Relaxed structures: BiTeI on GeBi2Te4

In the stack, the two sheets are strained by up to about 3% to share a cell.

The stack (Bi21Ge7I7Te35), relaxed in r2SCAN+rVV10:
70
Lattice="11.4797 0 0 -5.7398 9.9417 0 0 0 32.441" pbc="T T F"
Te 0 0 7.009
Te 7.38 1.421 7.008
Te 3.28 2.84 7.009
Te -0.82 4.261 7.009
Te 6.56 5.681 7.009
Te 2.46 7.101 7.009
Te -1.64 8.521 7.009
Bi 2.46 0.474 8.743
Bi 9.839 1.894 8.743
Bi 5.74 3.314 8.744
Bi 1.641 4.734 8.742
Bi -2.461 6.153 8.742
Bi 4.92 7.575 8.742
Bi 0.82 8.996 8.742
Te 4.92 0.947 10.843
Te 0.82 2.366 10.844
Te 8.199 3.788 10.843
Te 4.1 5.207 10.844
Te 0 6.628 10.844
Te -4.1 8.048 10.845
Te 3.281 9.468 10.844
Ge 0 0 12.495
Ge 7.375 1.42 12.502
Ge 3.282 2.846 12.501
Ge -0.819 4.265 12.504
Ge 6.562 5.677 12.5
Ge 2.455 7.098 12.503
Ge -1.635 8.519 12.502
Te 2.46 0.474 14.159
Te 9.838 1.894 14.157
Te 5.739 3.313 14.157
Te 1.638 4.732 14.151
Te -2.46 6.158 14.154
Te 4.921 7.572 14.158
Te 0.823 8.995 14.154
Bi 4.915 0.942 16.252
Bi 0.817 2.364 16.262
Bi 8.205 3.791 16.252
Bi 4.097 5.212 16.258
Bi 0 6.628 16.267
Bi -4.101 8.052 16.262
Bi 3.286 9.464 16.258
Te 0.003 0.004 18.01
Te 7.391 1.428 17.966
Te 3.276 2.825 17.985
Te -0.822 4.272 18.003
Te 6.542 5.684 17.986
Te 2.459 7.099 18.008
Te -1.631 8.513 18.002
I -0.508 2.525 21.632
I 0.306 6.797 21.624
I 4.411 8.216 21.626
I -2.98 9.647 21.631
I 6.856 1.109 21.674
I 3.597 3.977 21.652
I 7.708 5.372 21.652
Bi 0.311 0.171 23.727
Bi 4.411 1.586 23.738
Bi 8.512 3.013 23.739
Bi 1.131 4.432 23.733
Bi 5.225 5.853 23.734
Bi -2.151 7.268 23.731
Bi 1.95 8.692 23.735
Te 9.329 0.641 25.453
Te 1.946 2.065 25.452
Te 6.05 3.484 25.451
Te -1.33 4.906 25.452
Te 2.77 6.321 25.453
Te 6.872 7.746 25.453
Te -0.509 9.165 25.452
